Monoclinic Cr2Pd3Pt5 from first principles

This crystal was modelled from CrPd4 (I4/m; itself a constructed crystal) by replacing 62.5% of the Pd by Pt in an ordered pattern.

How was it computed?
r2SCAN: meta-GGA DFT (our DFT code), gave the structure
PBEsol: plane-wave DFT (our DFT code), relaxed for itself
PET-OMat-S: machine-learned potential, relaxed for itself

Computing times, on virtual CPUs of a shared AMD EPYC server
Method | k-points | One run
r2SCAN (our DFT code) | 9×6×6 | 4.4 min on 2 CPUs
PBEsol (our DFT code) | 9×6×6 | 2.7 min on 2 CPUs
r2SCAN+SOC (VASP) | 9×6×6 | not given
r2SCAN (our DFT code, second run) | 9×6×6 | 3.3 min on 2 CPUs
mBEEF (VASP) | 9×6×6 | not given
HSE06 (our DFT code) | 9×6×6 | 4.5 min on 16 CPUs
PET-OMat-S | n/a | under 1 s on 1 CPU
PBEsol+DMFT (w2dynamics) | 10×6×6 | not given
One run is the wall time to compute the 10-atom cell from scratch, at fixed geometry with those k-points, plus any analysis of its bands, orbitals and charges, which differs between methods. DMFT's k-points and times are for primitive cells, which can have fewer atoms, and one run covers its bands and all the iterations of its loop.

r2SCAN tends to overstate a metal's moments. Bulk Cr2Pd3Pt5 was computed with parallel spins. At its relaxed geometry under PBEsol, the lower of two antiparallel starts ends about 120 meV per magnetic atom lower, so the moment, gap and stability given are not the ground state's. That test may not hold for r2SCAN, which finds much larger moments.

Where are the atoms?
Monoclinic, Pm (No. 6), with a = 6.170 Å, b = 3.921 Å, c = 6.170 Å, β = 90.2°
Cr 1a (0.996, 0, 0.000), 1b (0.499, 1/2, 0.502)
Pt 1a (0.600, 0, 0.797), 1b (0.100, 1/2, 0.299), 1b (0.901, 1/2, 0.701), 1b (0.702, 1/2, 0.100), 1a (0.202, 0, 0.600)
Pd 1a (0.400, 0, 0.201), 1a (0.800, 0, 0.399), 1b (0.300, 1/2, 0.901)

What is known of its stability?
At 0 K, PBEsol finds no imaginary vibration at the zone centre. Its r2SCAN energy of mixing from CrPd4 and CrPt4 in the I4/m structure is −18 meV/atom.

What does the calculation predict?
Property | r2SCAN | PBEsol | PET-OMat-S
Formation energy (eV/atom) | −0.186 | −0.104 | −0.144
Spin moment per atom (μB) | 0.62 | 0.44 | n/a
Volume per atom (Å³) | 14.93 | 14.36 | 14.96
Bulk modulus (GPa) | 208 | 182 | 148

It has no band gap in r2SCAN, and the states at the Fermi level are mainly Pt d, Cr d and Pd d. LDA in the program VASP disagrees on the spin moment per atom, giving 0.00 μB. Dynamical mean-field theory (PBEsol+DMFT in w2dynamics; U = 4.5 eV and J = 0.7 eV on Cr d; U = 5.1 eV and J = 0.7 eV on Pd d) describes the paramagnet at 600 K. Such results depend on U and J. The paramagnet is a bad metal, in which d electrons of Cr scatter too strongly to form quasiparticles, so it has no mass enhancement. It has unscreened d moments of up to 3.8 μB.